Relaxed crystal structures

Cs2Au2SnS4 (Fddd), relaxed in r2SCAN+rVV10:
{"group": "Fddd", "origin": 2, "cell": {"a": 6.146, "b": 14.191, "c": 24.404}, "sites": [["Cs", "16g", 0.125, 0.125, 0.3075], ["Au", "16g", 0.125, 0.125, 0.5605], ["Sn", "8a", 0.125, 0.125, 0.125], ["S", "32h", 0.0851, 0.2719, 0.4344]]}
